Relaxed structures from a DFT study of CH3CHCH adsorbed on Si-terminated MnP-type RhSi(011) (axes b < a < c)

They can include metastable forms and reference structures, such as a clean host or a free molecule. Learned potentials proposed many of the starting structures, and made any amorphous part.

A slab (C3H5Rh48Si48), relaxed in rev-vdW-DF2 with the first 48 atoms held:
104
Lattice="13.2151 0 0 -5.5688 11.9845 0 0 0 25" pbc="T T F"
Si 12.645 1.027 6
Si 5.431 1.414 6
Si 7.949 4.023 6
Si 0.735 4.41 6
Si 3.253 7.019 6
Si 9.255 7.406 6
Si -1.443 10.016 6
Si 4.559 10.403 6
Rh 10.353 0.718 6.726
Rh 1.421 2.201 6.726
Rh 5.657 3.714 6.726
Rh 9.94 5.197 6.726
Rh 0.961 6.71 6.726
Rh 5.244 8.194 6.726
Rh -3.735 9.707 6.726
Rh 0.548 11.19 6.726
Rh 3.475 0.243 6.992
Rh 7.711 1.756 6.992
Rh -1.221 3.239 6.992
Rh 3.015 4.752 6.992
Rh 7.298 6.235 6.992
Rh -1.681 7.748 6.992
Rh 2.602 9.231 6.992
Rh 6.838 10.744 6.992
Si 3.701 2.543 7.718
Si 9.702 2.93 7.718
Si -0.995 5.539 7.718
Si 5.006 5.926 7.718
Si 7.524 8.535 7.718
Si 0.31 8.922 7.718
Si 2.828 11.531 7.718
Si -4.386 11.918 7.718
Si 0.161 2.173 8.795
Si 6.162 2.559 8.795
Si 8.68 5.169 8.795
Si 1.466 5.556 8.795
Si 3.984 8.165 8.795
Si -3.23 8.552 8.795
Si -0.712 11.161 8.795
Si 5.289 11.548 8.795
Rh 6.848 0.35 9.521
Rh 11.084 1.863 9.521
Rh 2.152 3.346 9.521
Rh 6.388 4.859 9.521
Rh -2.544 6.343 9.521
Rh 1.692 7.856 9.521
Rh 5.975 9.339 9.521
Rh -3.004 10.852 9.521
Rh 4.222 1.395 9.732
Rh 8.441 2.921 9.731
Rh -0.472 4.391 9.731
Rh 3.744 5.916 9.727
Rh 8.049 7.384 9.721
Rh -0.951 8.914 9.731
Rh 3.358 10.383 9.728
Rh 7.567 11.909 9.712
Si 9.128 0.706 10.476
Si 1.926 1.079 10.485
Si 4.433 3.704 10.488
Si 10.45 4.077 10.481
Si -0.269 6.7 10.48
Si 5.76 7.087 10.481
Si 8.247 9.695 10.471
Si 1.062 10.072 10.475
Si 5.612 0.47 11.667
Si 11.717 0.798 11.657
Si 0.925 3.461 11.667
Si 7.009 3.8 11.669
Si 9.431 6.452 11.659
Si 2.309 6.779 11.659
Si 4.801 9.415 11.719
Si -2.393 9.783 11.675
Rh 7.124 6.17 12.23
Rh 2.453 9.155 12.246
Rh 6.852 10.583 12.208
Rh 3.312 0.162 12.264
Rh 7.717 1.58 12.252
Rh -1.377 3.169 12.263
Rh 3.021 4.571 12.261
Rh -1.682 7.572 12.256
Rh 0.724 1.173 12.508
Rh 5.027 2.647 12.51
Rh 9.238 4.164 12.5
Rh 0.321 5.64 12.503
Rh 4.524 7.146 12.451
Rh 8.817 8.611 12.467
Rh -0.153 10.156 12.492
Rh 4.153 11.62 12.489
Si 9.943 1.943 13.035
Si 2.721 2.342 13.044
Si -1.984 5.344 13.042
Si 0.551 7.949 13.034
Si 1.851 11.329 13.023
Si 5.255 4.965 13.069
Si -4.178 10.922 13.057
Si 6.53 8.337 13.309
H 8.834 7.825 14.893
C 6.229 8.541 15.141
H 5.211 8.847 15.419
C 8.548 7.924 15.956
C 7.123 8.338 16.125
H 8.741 6.951 16.442
H -3.984 8.652 16.426
H 6.801 8.487 17.164

A slab (C3H5Rh48Si48), relaxed in rev-vdW-DF2 with the first 48 atoms held:
104
Lattice="13.2151 0 0 -5.5688 11.9845 0 0 0 25" pbc="T T F"
Si 12.645 1.027 6
Si 5.431 1.414 6
Si 7.949 4.023 6
Si 0.735 4.41 6
Si 3.253 7.019 6
Si 9.255 7.406 6
Si -1.443 10.016 6
Si 4.559 10.403 6
Rh 10.353 0.718 6.726
Rh 1.421 2.201 6.726
Rh 5.657 3.714 6.726
Rh 9.94 5.197 6.726
Rh 0.961 6.71 6.726
Rh 5.244 8.194 6.726
Rh -3.735 9.707 6.726
Rh 0.548 11.19 6.726
Rh 3.475 0.243 6.992
Rh 7.711 1.756 6.992
Rh -1.221 3.239 6.992
Rh 3.015 4.752 6.992
Rh 7.298 6.235 6.992
Rh -1.681 7.748 6.992
Rh 2.602 9.231 6.992
Rh 6.838 10.744 6.992
Si 3.701 2.543 7.718
Si 9.702 2.93 7.718
Si -0.995 5.539 7.718
Si 5.006 5.926 7.718
Si 7.524 8.535 7.718
Si 0.31 8.922 7.718
Si 2.828 11.531 7.718
Si -4.386 11.918 7.718
Si 0.161 2.173 8.795
Si 6.162 2.559 8.795
Si 8.68 5.169 8.795
Si 1.466 5.556 8.795
Si 3.984 8.165 8.795
Si -3.23 8.552 8.795
Si -0.712 11.161 8.795
Si 5.289 11.548 8.795
Rh 6.848 0.35 9.521
Rh 11.084 1.863 9.521
Rh 2.152 3.346 9.521
Rh 6.388 4.859 9.521
Rh -2.544 6.343 9.521
Rh 1.692 7.856 9.521
Rh 5.975 9.339 9.521
Rh -3.004 10.852 9.521
Rh 4.224 1.393 9.723
Rh 8.44 2.916 9.732
Rh -0.475 4.393 9.734
Rh 3.745 5.914 9.732
Rh 8.049 7.388 9.732
Rh 3.359 10.389 9.712
Rh 7.568 11.907 9.732
Rh -0.927 8.953 9.807
Si 9.116 0.707 10.494
Si 1.926 1.085 10.471
Si 4.432 3.699 10.472
Si 10.447 4.074 10.484
Si -0.274 6.701 10.498
Si 5.755 7.072 10.473
Si 8.248 9.693 10.478
Si 1.082 10.104 10.486
Si 5.658 0.427 11.649
Si 11.686 0.785 11.67
Si 0.91 3.452 11.658
Si 7.015 3.771 11.665
Si 9.445 6.445 11.668
Si 2.304 6.767 11.659
Si 4.728 9.439 11.653
Si -2.412 9.745 11.678
Rh 3.31 0.154 12.222
Rh 2.426 9.14 12.181
Rh 7.708 1.565 12.277
Rh -1.387 3.148 12.266
Rh 3.016 4.559 12.251
Rh 7.137 6.151 12.253
Rh -1.691 7.539 12.31
Rh 6.822 10.557 12.251
Rh 0.709 1.156 12.495
Rh 5.016 2.616 12.484
Rh 9.234 4.149 12.498
Rh 0.32 5.617 12.504
Rh 4.53 7.141 12.486
Rh 8.824 8.619 12.506
Rh -0.214 10.116 12.536
Rh 4.124 11.599 12.5
Si 2.71 2.332 13.015
Si 5.244 4.927 13.03
Si 6.517 8.323 13.035
Si -4.183 10.936 13.026
Si 9.922 1.928 13.061
Si -1.991 5.318 13.063
Si 0.564 7.921 13.058
Si 1.857 11.328 13.234
H 4.627 0.107 14.452
C 0.705 10.723 14.58
C -0.62 11.094 14.776
H 1.061 9.849 15.145
H -2.559 10.299 15.316
C -1.537 10.381 15.721
H -1.179 9.368 15.95
H -1.615 10.95 16.665

A slab (C3H5Rh48Si48), relaxed in rev-vdW-DF2 with the first 48 atoms held:
104
Lattice="13.2151 0 0 -5.5688 11.9845 0 0 0 25" pbc="T T F"
Si 12.645 1.027 6
Si 5.431 1.414 6
Si 7.949 4.023 6
Si 0.735 4.41 6
Si 3.253 7.019 6
Si 9.255 7.406 6
Si -1.443 10.016 6
Si 4.559 10.403 6
Rh 10.353 0.718 6.726
Rh 1.421 2.201 6.726
Rh 5.657 3.714 6.726
Rh 9.94 5.197 6.726
Rh 0.961 6.71 6.726
Rh 5.244 8.194 6.726
Rh -3.735 9.707 6.726
Rh 0.548 11.19 6.726
Rh 3.475 0.243 6.992
Rh 7.711 1.756 6.992
Rh -1.221 3.239 6.992
Rh 3.015 4.752 6.992
Rh 7.298 6.235 6.992
Rh -1.681 7.748 6.992
Rh 2.602 9.231 6.992
Rh 6.838 10.744 6.992
Si 3.701 2.543 7.718
Si 9.702 2.93 7.718
Si -0.995 5.539 7.718
Si 5.006 5.926 7.718
Si 7.524 8.535 7.718
Si 0.31 8.922 7.718
Si 2.828 11.531 7.718
Si -4.386 11.918 7.718
Si 0.161 2.173 8.795
Si 6.162 2.559 8.795
Si 8.68 5.169 8.795
Si 1.466 5.556 8.795
Si 3.984 8.165 8.795
Si -3.23 8.552 8.795
Si -0.712 11.161 8.795
Si 5.289 11.548 8.795
Rh 6.848 0.35 9.521
Rh 11.084 1.863 9.521
Rh 2.152 3.346 9.521
Rh 6.388 4.859 9.521
Rh -2.544 6.343 9.521
Rh 1.692 7.856 9.521
Rh 5.975 9.339 9.521
Rh -3.004 10.852 9.521
Rh 4.219 1.379 9.712
Rh 8.439 2.925 9.728
Rh -0.47 4.389 9.731
Rh 3.742 5.924 9.728
Rh 8.045 7.384 9.736
Rh -0.952 8.913 9.728
Rh 3.353 10.383 9.733
Rh 7.58 11.919 9.747
Si 4.431 3.723 10.42
Si 9.127 0.711 10.476
Si 1.943 1.084 10.514
Si 10.444 4.082 10.477
Si -0.271 6.7 10.471
Si 5.77 7.059 10.484
Si 8.253 9.696 10.49
Si 1.061 10.06 10.48
Si 5.61 0.405 11.644
Si 2.309 6.788 11.64
Si 11.727 0.792 11.678
Si 0.944 3.413 11.67
Si 6.952 3.817 11.724
Si 9.414 6.455 11.673
Si 4.755 9.448 11.673
Si -2.386 9.787 11.674
Rh 7.701 1.574 12.235
Rh -1.379 3.165 12.248
Rh 2.981 4.565 12.165
Rh 3.306 0.161 12.282
Rh 5 2.568 12.312
Rh 7.118 6.145 12.286
Rh -1.683 7.564 12.254
Rh 2.451 9.15 12.261
Rh 6.845 10.567 12.276
Rh 0.739 1.192 12.529
Rh 9.223 4.16 12.495
Rh 0.325 5.626 12.476
Rh 4.527 7.132 12.453
Rh 8.837 8.632 12.505
Rh -0.148 10.137 12.507
Rh 4.145 11.629 12.496
Si 9.933 1.952 13.019
Si -1.987 5.333 13.029
Si 0.549 7.926 13.037
Si 1.848 11.328 13.038
Si 6.523 8.307 13.064
Si -4.144 10.938 13.073
Si 2.777 2.36 13.284
Si 5.158 4.88 13.255
C 2.961 3.914 14.3
H 2.068 4.313 14.803
C 4.292 4.391 14.921
H 4.826 3.571 15.432
H 3.615 6.418 15.353
C 4.097 5.572 15.872
H 5.06 5.925 16.27
H 3.457 5.289 16.723

A slab (C3H5Rh48Si48), relaxed in rev-vdW-DF2 with the first 48 atoms held:
104
Lattice="13.2151 0 0 -5.5688 11.9845 0 0 0 25" pbc="T T F"
Si 12.645 1.027 6
Si 5.431 1.414 6
Si 7.949 4.023 6
Si 0.735 4.41 6
Si 3.253 7.019 6
Si 9.255 7.406 6
Si -1.443 10.016 6
Si 4.559 10.403 6
Rh 10.353 0.718 6.726
Rh 1.421 2.201 6.726
Rh 5.657 3.714 6.726
Rh 9.94 5.197 6.726
Rh 0.961 6.71 6.726
Rh 5.244 8.194 6.726
Rh -3.735 9.707 6.726
Rh 0.548 11.19 6.726
Rh 3.475 0.243 6.992
Rh 7.711 1.756 6.992
Rh -1.221 3.239 6.992
Rh 3.015 4.752 6.992
Rh 7.298 6.235 6.992
Rh -1.681 7.748 6.992
Rh 2.602 9.231 6.992
Rh 6.838 10.744 6.992
Si 3.701 2.543 7.718
Si 9.702 2.93 7.718
Si -0.995 5.539 7.718
Si 5.006 5.926 7.718
Si 7.524 8.535 7.718
Si 0.31 8.922 7.718
Si 2.828 11.531 7.718
Si -4.386 11.918 7.718
Si 0.161 2.173 8.795
Si 6.162 2.559 8.795
Si 8.68 5.169 8.795
Si 1.466 5.556 8.795
Si 3.984 8.165 8.795
Si -3.23 8.552 8.795
Si -0.712 11.161 8.795
Si 5.289 11.548 8.795
Rh 6.848 0.35 9.521
Rh 11.084 1.863 9.521
Rh 2.152 3.346 9.521
Rh 6.388 4.859 9.521
Rh -2.544 6.343 9.521
Rh 1.692 7.856 9.521
Rh 5.975 9.339 9.521
Rh -3.004 10.852 9.521
Rh 4.23 1.395 9.728
Rh 8.439 2.921 9.711
Rh -0.474 4.391 9.732
Rh 3.744 5.916 9.731
Rh 8.047 7.387 9.731
Rh -0.952 8.912 9.726
Rh 3.353 10.379 9.721
Rh 7.567 11.909 9.731
Si 9.12 0.706 10.468
Si 1.934 1.084 10.474
Si 4.431 3.701 10.477
Si 10.445 4.076 10.483
Si -0.264 6.701 10.488
Si 5.754 7.073 10.479
Si 8.25 9.696 10.48
Si 1.064 10.084 10.482
Si 5.671 0.425 11.719
Si 11.694 0.792 11.675
Si 0.914 3.465 11.667
Si 7.019 3.79 11.655
Si 9.443 6.455 11.667
Si 2.312 6.795 11.669
Si 4.734 9.449 11.662
Si -2.388 9.773 11.659
Rh 3.323 0.166 12.243
Rh 7.719 1.589 12.201
Rh 2.427 9.166 12.232
Rh -1.386 3.156 12.261
Rh 3.019 4.575 12.252
Rh 7.14 6.162 12.262
Rh -1.677 7.564 12.261
Rh 6.837 10.567 12.255
Rh 0.719 1.167 12.491
Rh 5.023 2.631 12.489
Rh 9.241 4.166 12.506
Rh 0.33 5.642 12.509
Rh 4.541 7.159 12.497
Rh 8.839 8.634 12.502
Rh -0.174 10.14 12.45
Rh 4.12 11.609 12.463
Si 9.906 1.928 13.05
Si 2.722 2.339 13.024
Si 5.246 4.938 13.035
Si -1.977 5.335 13.045
Si 6.534 8.338 13.039
Si -4.146 10.943 13.034
Si 0.557 7.962 13.067
Si 1.837 11.328 13.313
C 1.574 11.454 15.153
H 7.409 1.553 15.286
H 1.342 10.526 15.695
C 7.179 0.629 15.836
C 6.913 0.79 17.296
H 6.05 1.458 17.459
H 7.769 1.27 17.797
H 1.14 11.813 17.785

A slab (C3H5Rh48Si48), relaxed in rev-vdW-DF2 with the first 48 atoms held:
104
Lattice="13.2151 0 0 -5.5688 11.9845 0 0 0 25" pbc="T T F"
Si 12.645 1.027 6
Si 5.431 1.414 6
Si 7.949 4.023 6
Si 0.735 4.41 6
Si 3.253 7.019 6
Si 9.255 7.406 6
Si -1.443 10.016 6
Si 4.559 10.403 6
Rh 10.353 0.718 6.726
Rh 1.421 2.201 6.726
Rh 5.657 3.714 6.726
Rh 9.94 5.197 6.726
Rh 0.961 6.71 6.726
Rh 5.244 8.194 6.726
Rh -3.735 9.707 6.726
Rh 0.548 11.19 6.726
Rh 3.475 0.243 6.992
Rh 7.711 1.756 6.992
Rh -1.221 3.239 6.992
Rh 3.015 4.752 6.992
Rh 7.298 6.235 6.992
Rh -1.681 7.748 6.992
Rh 2.602 9.231 6.992
Rh 6.838 10.744 6.992
Si 3.701 2.543 7.718
Si 9.702 2.93 7.718
Si -0.995 5.539 7.718
Si 5.006 5.926 7.718
Si 7.524 8.535 7.718
Si 0.31 8.922 7.718
Si 2.828 11.531 7.718
Si -4.386 11.918 7.718
Si 0.161 2.173 8.795
Si 6.162 2.559 8.795
Si 8.68 5.169 8.795
Si 1.466 5.556 8.795
Si 3.984 8.165 8.795
Si -3.23 8.552 8.795
Si -0.712 11.161 8.795
Si 5.289 11.548 8.795
Rh 6.848 0.35 9.521
Rh 11.084 1.863 9.521
Rh 2.152 3.346 9.521
Rh 6.388 4.859 9.521
Rh -2.544 6.343 9.521
Rh 1.692 7.856 9.521
Rh 5.975 9.339 9.521
Rh -3.004 10.852 9.521
Rh 8.439 2.92 9.723
Rh -0.475 4.39 9.732
Rh 3.746 5.926 9.712
Rh 8.043 7.384 9.732
Rh -0.952 8.915 9.732
Rh 3.349 10.383 9.732
Rh 7.571 11.907 9.734
Rh 4.25 1.434 9.808
Si 9.128 0.706 10.471
Si 1.933 1.077 10.498
Si 4.447 3.741 10.486
Si 10.443 4.08 10.472
Si -0.271 6.701 10.473
Si 5.755 7.067 10.494
Si 8.248 9.693 10.484
Si 1.055 10.066 10.477
Si 6.958 3.813 11.648
Si 5.594 0.42 11.677
Si 11.702 0.782 11.658
Si 0.907 3.442 11.659
Si 9.42 6.453 11.665
Si 2.309 6.766 11.653
Si 4.743 9.43 11.669
Si -2.395 9.784 11.669
Rh 7.701 1.569 12.222
Rh 3.008 4.553 12.182
Rh 3.29 0.145 12.31
Rh -1.396 3.158 12.251
Rh 7.127 6.152 12.276
Rh -1.689 7.566 12.253
Rh 2.44 9.137 12.25
Rh 6.827 10.555 12.266
Rh 0.7 1.159 12.504
Rh 5.005 2.57 12.537
Rh 9.214 4.153 12.484
Rh 0.308 5.619 12.486
Rh 4.522 7.13 12.5
Rh 8.827 8.624 12.498
Rh -0.162 10.136 12.505
Rh 4.136 11.617 12.495
Si 9.929 1.942 13.015
Si -2.001 5.333 13.03
Si 0.543 7.919 13.035
Si 1.852 11.301 13.025
Si 2.687 2.351 13.058
Si 6.523 8.312 13.061
Si -4.166 10.922 13.063
Si 5.232 4.96 13.234
H 7.109 2.751 14.449
C 5.17 3.659 14.579
C 6.069 2.616 14.771
H 4.229 3.61 15.145
H 6.174 0.523 15.32
C 5.815 1.485 15.721
H 4.746 1.379 15.95
H 6.363 1.661 16.663
